Relaxed structures from a DFT study of these cases:
- tetrakis(dimethylamido)titanium adsorbed on bare Ru(0001)
- the reaction Ti(NMe2)4 → C8H23N4Ti* + H* (by C-H scission; Ti(NMe2)4 = tetrakis(dimethylamido)titanium) on bare Ru(0001)
- the reaction Ti(NMe2)4 → Ti(NMe2)3* + NMe2* (Ti(NMe2)4 = tetrakis(dimethylamido)titanium) on bare Ru(0001)

They can include metastable forms and reference structures, such as a clean host or a free molecule. Learned potentials proposed many of the starting structures, and made any amorphous part.

A slab (C8H24N4Ru64Ti), relaxed in r2SCAN+rVV10 with the first 32 atoms held:
101
Lattice="10.788 0 0 -5.394 9.3427 0 0 0 27.5" pbc="T T F"
Ru 0 1.557 6
Ru 2.697 1.557 6
Ru 5.394 1.557 6
Ru 8.091 1.557 6
Ru -1.348 3.893 6
Ru 1.348 3.893 6
Ru 4.045 3.893 6
Ru 6.743 3.893 6
Ru -2.697 6.228 6
Ru 0 6.228 6
Ru 2.697 6.228 6
Ru 5.394 6.228 6
Ru -4.045 8.564 6
Ru -1.348 8.564 6
Ru 1.348 8.564 6
Ru 4.045 8.564 6
Ru 1.348 0.779 8.126
Ru 4.045 0.779 8.126
Ru 6.743 0.779 8.126
Ru 9.44 0.779 8.126
Ru 0 3.114 8.126
Ru 2.697 3.114 8.126
Ru 5.394 3.114 8.126
Ru 8.091 3.114 8.126
Ru -1.348 5.45 8.126
Ru 1.348 5.45 8.126
Ru 4.045 5.45 8.126
Ru 6.743 5.45 8.126
Ru -2.697 7.786 8.126
Ru 0 7.786 8.126
Ru 2.697 7.786 8.126
Ru 5.394 7.786 8.126
Ru -0.002 1.558 10.242
Ru 8.09 1.558 10.242
Ru -2.698 6.232 10.244
Ru -0.003 6.231 10.245
Ru -1.351 8.561 10.244
Ru 4.044 8.563 10.244
Ru 2.703 1.572 10.255
Ru 5.384 1.572 10.254
Ru -1.351 3.891 10.251
Ru 1.364 3.895 10.255
Ru 4.043 3.895 10.283
Ru 6.723 3.894 10.254
Ru 2.704 6.214 10.255
Ru 5.384 6.215 10.254
Ru -4.051 8.567 10.256
Ru 1.349 8.567 10.257
Ru 4.041 0.742 12.275
Ru 1.334 0.767 12.286
Ru 6.75 0.768 12.287
Ru 9.438 0.791 12.29
Ru -0.034 3.117 12.28
Ru 8.118 3.116 12.279
Ru -1.352 5.464 12.286
Ru 1.311 5.462 12.28
Ru 6.773 5.463 12.28
Ru -2.68 7.778 12.284
Ru -0.025 7.779 12.283
Ru 2.681 7.802 12.288
Ru 5.404 7.803 12.287
Ru 2.619 3.081 12.445
Ru 5.464 3.083 12.446
Ru 4.043 5.529 12.474
H 1.312 1.003 14.524
H 6.786 1.003 14.495
H 2.874 7.775 14.458
H 5.223 7.764 14.486
N 2.3 2.881 14.577
N 5.789 2.876 14.577
N 4.04 5.998 14.595
Ti 4.044 3.937 14.733
H 3.069 0.902 14.769
H 5.03 0.892 14.761
H 0.203 3.113 14.79
H 7.888 3.105 14.785
H 1.107 4.62 14.847
H 6.985 4.614 14.849
H 1.936 6.289 14.757
H 6.144 6.27 14.772
C 2.187 1.493 15.017
C 5.912 1.485 15.002
C 2.875 6.786 14.988
C 5.209 6.772 15.006
C 1.143 3.575 15.148
C 6.949 3.568 15.147
H 1.992 1.434 16.096
H 6.123 1.414 16.077
H 2.894 7.042 16.056
H 5.186 7.008 16.078
H 1.166 3.513 16.245
H 6.93 3.502 16.244
H 4.077 1.869 16.739
N 4.045 3.986 16.713
H 3.996 6.022 17.252
C 4.065 2.72 17.417
C 4.012 5.035 17.702
H 3.184 2.607 18.07
H 4.951 2.634 18.07
H 3.123 4.95 18.349
H 4.888 4.987 18.369

A slab (C8H24N4Ru64Ti), relaxed in r2SCAN+rVV10 with the first 32 atoms held:
101
Lattice="10.788 0 0 -5.394 9.3427 0 0 0 27.5" pbc="T T F"
Ru 0 1.557 6
Ru 2.697 1.557 6
Ru 5.394 1.557 6
Ru 8.091 1.557 6
Ru -1.348 3.893 6
Ru 1.348 3.893 6
Ru 4.045 3.893 6
Ru 6.743 3.893 6
Ru -2.697 6.228 6
Ru 0 6.228 6
Ru 2.697 6.228 6
Ru 5.394 6.228 6
Ru -4.045 8.564 6
Ru -1.348 8.564 6
Ru 1.348 8.564 6
Ru 4.045 8.564 6
Ru 1.348 0.779 8.126
Ru 4.045 0.779 8.126
Ru 6.743 0.779 8.126
Ru 9.44 0.779 8.126
Ru 0 3.114 8.126
Ru 2.697 3.114 8.126
Ru 5.394 3.114 8.126
Ru 8.091 3.114 8.126
Ru -1.348 5.45 8.126
Ru 1.348 5.45 8.126
Ru 4.045 5.45 8.126
Ru 6.743 5.45 8.126
Ru -2.697 7.786 8.126
Ru 0 7.786 8.126
Ru 2.697 7.786 8.126
Ru 5.394 7.786 8.126
Ru -0.009 1.554 10.243
Ru 5.4 1.553 10.242
Ru -1.354 3.892 10.241
Ru 6.746 3.891 10.242
Ru -2.699 6.228 10.24
Ru 0 6.236 10.243
Ru 2.695 6.238 10.24
Ru 5.39 6.236 10.242
Ru -4.054 8.564 10.241
Ru -1.344 8.564 10.242
Ru 8.089 1.543 10.266
Ru 2.695 1.559 10.259
Ru 1.346 3.895 10.263
Ru 4.044 3.895 10.264
Ru 1.362 8.572 10.271
Ru 4.029 8.571 10.27
Ru 1.378 0.779 12.281
Ru 4.009 0.777 12.281
Ru 0.012 3.134 12.286
Ru 2.692 3.106 12.29
Ru 5.38 3.135 12.287
Ru 8.088 3.16 12.275
Ru 1.33 5.432 12.287
Ru 4.059 5.434 12.287
Ru -1.372 5.461 12.284
Ru 6.758 5.461 12.285
Ru -2.701 7.774 12.287
Ru -0.042 7.77 12.278
Ru 5.43 7.769 12.277
Ru 6.685 0.802 12.446
Ru 9.488 0.802 12.444
Ru 2.694 7.745 12.483
H 0.022 2.883 14.53
H 5.341 2.878 14.503
H 1.534 5.476 14.506
H 3.863 5.482 14.497
N 6.343 1.01 14.583
N 9.823 1.007 14.583
N 2.694 7.254 14.607
H 1.134 0.804 14.793
H 4.243 0.786 14.779
H 7.097 2.995 14.763
H 9.052 2.986 14.761
H 0.59 6.963 14.753
H 4.798 6.973 14.757
H -0.254 8.616 14.833
H 5.647 8.624 14.829
Ti 2.689 9.302 14.766
C -0.856 2.397 15.018
C 6.217 2.401 15.007
C 1.526 6.473 15.011
C 3.864 6.477 15.008
C 0.202 0.322 15.145
C 5.177 0.317 15.141
H -0.672 2.462 16.099
H 6.011 2.472 16.083
H 3.856 6.249 16.083
H 1.532 6.256 16.088
H 0.18 0.369 16.243
H 5.19 0.373 16.239
N 2.684 9.249 16.741
H 8.059 2.024 16.756
H 2.717 7.215 17.288
C 8.057 1.177 17.44
C 2.683 8.203 17.734
H 7.164 1.271 18.078
H 8.931 1.287 18.103
H 1.782 8.252 18.369
H 3.548 8.293 18.412

A slab (C8H24N4Ru64Ti), relaxed in r2SCAN+rVV10 with the first 32 atoms held:
101
Lattice="10.788 0 0 -5.394 9.3427 0 0 0 27.5" pbc="T T F"
Ru 0 1.557 6
Ru 2.697 1.557 6
Ru 5.394 1.557 6
Ru 8.091 1.557 6
Ru -1.348 3.893 6
Ru 1.348 3.893 6
Ru 4.045 3.893 6
Ru 6.743 3.893 6
Ru -2.697 6.228 6
Ru 0 6.228 6
Ru 2.697 6.228 6
Ru 5.394 6.228 6
Ru -4.045 8.564 6
Ru -1.348 8.564 6
Ru 1.348 8.564 6
Ru 4.045 8.564 6
Ru 1.348 0.779 8.126
Ru 4.045 0.779 8.126
Ru 6.743 0.779 8.126
Ru 9.44 0.779 8.126
Ru 0 3.114 8.126
Ru 2.697 3.114 8.126
Ru 5.394 3.114 8.126
Ru 8.091 3.114 8.126
Ru -1.348 5.45 8.126
Ru 1.348 5.45 8.126
Ru 4.045 5.45 8.126
Ru 6.743 5.45 8.126
Ru -2.697 7.786 8.126
Ru 0 7.786 8.126
Ru 2.697 7.786 8.126
Ru 5.394 7.786 8.126
Ru -1.351 3.896 10.244
Ru 6.741 3.896 10.245
Ru -2.7 6.225 10.245
Ru 2.696 6.228 10.243
Ru 1.347 8.565 10.241
Ru 4.043 8.565 10.242
Ru 0.015 1.56 10.256
Ru 2.694 1.56 10.284
Ru 5.375 1.558 10.255
Ru 8.089 1.556 10.251
Ru 1.355 3.878 10.254
Ru 4.035 3.879 10.254
Ru 0 6.232 10.257
Ru 5.388 6.231 10.255
Ru -4.039 8.579 10.254
Ru -1.359 8.58 10.256
Ru 6.769 0.78 12.28
Ru 9.405 0.782 12.28
Ru -0.039 3.126 12.28
Ru 5.423 3.13 12.28
Ru 8.089 3.13 12.286
Ru -1.375 5.444 12.283
Ru 6.758 5.441 12.284
Ru 1.334 5.466 12.289
Ru 4.057 5.467 12.285
Ru -2.7 7.749 12.275
Ru 0.007 7.777 12.287
Ru 2.695 7.799 12.289
Ru 5.379 7.773 12.287
Ru 1.27 0.745 12.445
Ru 4.115 0.747 12.446
Ru 2.696 3.194 12.475
H 1.526 5.448 14.42
H 3.88 5.415 14.527
H 0.04 8.014 14.502
H 5.351 8.003 14.519
N 0.951 0.536 14.574
N 4.439 0.547 14.58
N 2.676 3.662 14.597
Ti 2.688 1.6 14.732
H 0.573 3.971 14.742
H 6.539 0.763 14.79
H 9.642 0.785 14.786
H 5.648 2.279 14.837
H 4.78 3.913 14.806
H -3.678 7.899 14.756
H -1.716 7.907 14.768
H -0.226 2.282 14.864
C 3.847 4.421 15.035
C 1.515 4.464 14.966
C -4.558 8.49 15.009
C -0.833 8.499 15.007
C 5.603 1.236 15.146
C -0.202 1.233 15.151
H 1.528 4.746 16.028
H 3.81 4.638 16.111
H -4.748 8.426 16.089
H -0.623 8.43 16.083
H -0.181 1.156 16.248
H 5.581 1.182 16.243
N 2.672 1.648 16.712
H -2.653 8.875 16.741
H 2.537 3.681 17.247
C 2.706 0.383 17.418
C 2.582 2.696 17.699
H 1.818 0.256 18.059
H 3.584 0.313 18.082
H 1.683 2.579 18.328
H 3.446 2.682 18.384

A slab (C8H24N4Ru64Ti), relaxed in r2SCAN+rVV10 with the first 32 atoms held:
101
Lattice="10.788 0 0 -5.394 9.3427 0 0 0 27.5" pbc="T T F"
Ru 0 1.557 6
Ru 2.697 1.557 6
Ru 5.394 1.557 6
Ru 8.091 1.557 6
Ru -1.348 3.893 6
Ru 1.348 3.893 6
Ru 4.045 3.893 6
Ru 6.743 3.893 6
Ru -2.697 6.228 6
Ru 0 6.228 6
Ru 2.697 6.228 6
Ru 5.394 6.228 6
Ru -4.045 8.564 6
Ru -1.348 8.564 6
Ru 1.348 8.564 6
Ru 4.045 8.564 6
Ru 1.348 0.779 8.126
Ru 4.045 0.779 8.126
Ru 6.743 0.779 8.126
Ru 9.44 0.779 8.126
Ru 0 3.114 8.126
Ru 2.697 3.114 8.126
Ru 5.394 3.114 8.126
Ru 8.091 3.114 8.126
Ru -1.348 5.45 8.126
Ru 1.348 5.45 8.126
Ru 4.045 5.45 8.126
Ru 6.743 5.45 8.126
Ru -2.697 7.786 8.126
Ru 0 7.786 8.126
Ru 2.697 7.786 8.126
Ru 5.394 7.786 8.126
Ru 5.395 1.556 10.249
Ru 6.745 3.893 10.235
Ru -2.706 6.234 10.238
Ru 5.398 6.232 10.238
Ru -4.046 8.559 10.237
Ru -1.347 8.561 10.234
Ru 8.092 1.549 10.268
Ru -0.005 1.563 10.256
Ru 2.694 1.562 10.258
Ru -1.35 3.903 10.255
Ru 1.341 3.895 10.254
Ru 4.039 3.891 10.257
Ru -0.008 6.223 10.254
Ru 2.69 6.23 10.254
Ru 1.355 8.569 10.263
Ru 4.049 8.562 10.257
Ru 1.371 0.793 12.293
Ru 4.041 0.778 12.3
Ru 6.735 0.783 12.307
Ru 9.419 0.792 12.302
Ru 0.011 3.113 12.303
Ru 2.691 3.114 12.306
Ru 5.393 3.113 12.299
Ru 8.072 3.104 12.297
Ru 1.359 5.442 12.299
Ru 4.037 5.429 12.289
Ru 6.728 5.435 12.291
Ru -2.702 7.812 12.289
Ru 0.005 7.799 12.291
Ru 2.668 7.794 12.297
Ru -1.378 5.471 12.413
Ru 5.422 7.76 12.403
N -1.425 5.486 14.542
N 5.443 7.73 14.53
H 0.935 0.303 14.738
H 9.933 0.311 14.657
H -0.542 3.556 14.704
H 8.456 3.576 14.723
H 5.248 4.26 14.69
H 4.157 6.049 14.7
H -0.123 7.15 14.74
H -1.186 8.932 14.702
Ti -3.388 6.604 14.783
H 3.338 7.62 14.825
H 0.672 5.571 14.883
C 5.426 9.099 15.036
C -1.435 4.117 15.052
C -0.25 6.133 15.122
C 4.264 7.069 15.083
H 3.282 0.688 15.725
H 6.162 3.183 15.747
C 5.694 4.178 15.685
C -1.657 9.029 15.684
N 6.668 5.222 15.916
N -2.652 8.001 15.896
H -1.407 4.103 16.15
H 5.355 9.118 16.133
H -0.339 6.191 16.219
H 4.327 7.01 16.182
H 4.884 4.212 16.431
H -0.869 8.989 16.452
C 7.229 5.063 17.247
C -3.248 8.184 17.209
H -4.128 7.554 17.349
H -3.559 9.228 17.347
H 7.544 4.023 17.408
H -2.688 5.7 17.401
H 6.488 5.299 18.027
H -2.53 7.953 18.01

A slab (C8H24N4Ru64Ti), relaxed in r2SCAN+rVV10 with the first 32 atoms held:
101
Lattice="10.788 0 0 -5.394 9.3427 0 0 0 27.5" pbc="T T F"
Ru 0 1.557 6
Ru 2.697 1.557 6
Ru 5.394 1.557 6
Ru 8.091 1.557 6
Ru -1.348 3.893 6
Ru 1.348 3.893 6
Ru 4.045 3.893 6
Ru 6.743 3.893 6
Ru -2.697 6.228 6
Ru 0 6.228 6
Ru 2.697 6.228 6
Ru 5.394 6.228 6
Ru -4.045 8.564 6
Ru -1.348 8.564 6
Ru 1.348 8.564 6
Ru 4.045 8.564 6
Ru 1.348 0.779 8.126
Ru 4.045 0.779 8.126
Ru 6.743 0.779 8.126
Ru 9.44 0.779 8.126
Ru 0 3.114 8.126
Ru 2.697 3.114 8.126
Ru 5.394 3.114 8.126
Ru 8.091 3.114 8.126
Ru -1.348 5.45 8.126
Ru 1.348 5.45 8.126
Ru 4.045 5.45 8.126
Ru 6.743 5.45 8.126
Ru -2.697 7.786 8.126
Ru 0 7.786 8.126
Ru 2.697 7.786 8.126
Ru 5.394 7.786 8.126
Ru -1.357 3.893 10.245
Ru 1.354 3.897 10.231
Ru 4.044 3.882 10.244
Ru -2.704 6.226 10.249
Ru 0.002 6.234 10.248
Ru 2.694 6.233 10.229
Ru -4.043 8.574 10.249
Ru 1.346 8.564 10.241
Ru 4.047 8.569 10.239
Ru 0.006 1.559 10.276
Ru 2.692 1.551 10.281
Ru 5.377 1.551 10.251
Ru 8.089 1.555 10.252
Ru 6.743 3.895 10.251
Ru 5.389 6.228 10.25
Ru -1.367 8.583 10.261
Ru 6.758 0.781 12.28
Ru 9.39 0.77 12.289
Ru -0.012 3.15 12.314
Ru 5.419 3.132 12.278
Ru 8.077 3.125 12.283
Ru 4.065 5.45 12.281
Ru 6.74 5.439 12.287
Ru -1.406 5.463 12.28
Ru -2.696 7.751 12.281
Ru -0.009 7.784 12.297
Ru 2.705 7.798 12.305
Ru 5.369 7.755 12.272
Ru 1.255 0.711 12.445
Ru 2.728 3.161 12.384
Ru 1.305 5.425 12.364
Ru 4.104 0.756 12.453
H 1.395 6.982 13.361
H 0.203 3.514 14.208
C 1.05 4.283 14.156
N 2.316 3.626 14.43
H 3.466 5.418 14.53
N 0.952 0.399 14.558
N 4.406 0.769 14.637
H -3.401 7.885 14.641
H 9.626 0.419 14.734
Ti 2.555 1.623 14.716
H 5.411 2.648 14.658
H 5.628 7.75 14.696
H 0.185 8.359 14.725
H 6.467 1.247 14.826
H 0.753 4.986 14.946
H -0.39 1.983 15.035
C -4.302 8.366 15.033
C 5.478 1.65 15.107
C 3.23 4.52 15.139
H -1.53 8.094 15.053
C -0.275 0.912 15.177
C -0.708 8.79 15.206
H 4.161 4.017 15.382
H 2.767 4.879 16.065
H -4.285 8.332 16.131
H 5.441 1.751 16.202
H -0.27 0.696 16.253
H -0.486 8.869 16.278
N 2.35 1.844 16.668
H 1.157 3.584 16.672
H -2.226 9.294 17.12
C 1.572 2.849 17.36
C 2.711 0.808 17.612
H 0.726 2.394 17.9
H 2.172 3.383 18.113
H 1.83 0.438 18.161
H 3.421 1.176 18.371

A slab (C8H24N4Ru64Ti), relaxed in r2SCAN+rVV10 with the first 32 atoms held:
101
Lattice="10.788 0 0 -5.394 9.3427 0 0 0 27.5" pbc="T T F"
Ru 0 1.557 6
Ru 2.697 1.557 6
Ru 5.394 1.557 6
Ru 8.091 1.557 6
Ru -1.348 3.893 6
Ru 1.348 3.893 6
Ru 4.045 3.893 6
Ru 6.743 3.893 6
Ru -2.697 6.228 6
Ru 0 6.228 6
Ru 2.697 6.228 6
Ru 5.394 6.228 6
Ru -4.045 8.564 6
Ru -1.348 8.564 6
Ru 1.348 8.564 6
Ru 4.045 8.564 6
Ru 1.348 0.779 8.126
Ru 4.045 0.779 8.126
Ru 6.743 0.779 8.126
Ru 9.44 0.779 8.126
Ru 0 3.114 8.126
Ru 2.697 3.114 8.126
Ru 5.394 3.114 8.126
Ru 8.091 3.114 8.126
Ru -1.348 5.45 8.126
Ru 1.348 5.45 8.126
Ru 4.045 5.45 8.126
Ru 6.743 5.45 8.126
Ru -2.697 7.786 8.126
Ru 0 7.786 8.126
Ru 2.697 7.786 8.126
Ru 5.394 7.786 8.126
Ru -0.011 1.554 10.237
Ru 2.698 1.552 10.247
Ru 8.091 1.559 10.239
Ru -1.351 3.888 10.227
Ru 1.346 3.908 10.234
Ru 6.74 3.899 10.236
Ru -4.044 8.569 10.248
Ru -1.35 8.568 10.249
Ru 5.391 1.564 10.25
Ru 4.026 3.913 10.265
Ru -2.709 6.239 10.251
Ru 0.03 6.233 10.263
Ru 2.677 6.227 10.291
Ru 5.381 6.228 10.254
Ru 1.348 8.55 10.255
Ru 4.037 8.551 10.253
Ru 1.353 0.761 12.275
Ru 4.035 0.769 12.285
Ru 6.725 0.81 12.28
Ru 9.454 0.813 12.277
Ru 2.718 3.09 12.281
Ru 5.406 3.111 12.283
Ru 8.071 3.109 12.277
Ru -0.013 3.157 12.301
Ru -1.376 5.475 12.274
Ru 6.758 5.451 12.278
Ru -2.705 7.82 12.292
Ru -0.02 7.786 12.301
Ru 5.428 7.813 12.279
Ru 4.116 5.424 12.438
Ru 2.695 7.892 12.432
Ru 1.294 5.381 12.641
N 0.36 4.058 14.141
H -1.291 5.441 14.347
H 6.789 0.685 14.549
N 2.671 8.326 14.544
H 1.841 2.606 14.576
H 5.376 3.399 14.626
N 4.414 5.288 14.623
Ti 2.638 6.3 14.602
H 6.522 5.46 14.73
H 0.557 8.464 14.721
H 9.177 0.767 14.785
H 3.615 3.334 14.836
C -0.814 4.569 14.849
H 5.668 6.998 14.807
H 4.755 8.639 14.824
H -1.571 3.782 14.966
C 1.463 9.008 14.999
C 1.056 3.174 15.084
C 4.501 3.905 15.091
C 5.613 5.959 15.125
C 3.797 9.055 15.128
H 0.346 2.438 15.483
H -0.531 4.942 15.837
H 1.481 3.751 15.915
H 1.482 9.151 16.088
H 4.658 3.86 16.178
H 5.664 5.909 16.224
H 0.054 6.995 16.221
H 3.725 9.057 16.226
N 1.967 6.127 16.445
C 0.734 6.647 16.998
H 3.785 5.358 17.19
C 2.795 5.652 17.535
H 0.206 5.878 17.585
H 0.924 7.485 17.687
H 2.344 4.783 18.042
H 2.93 6.432 18.301
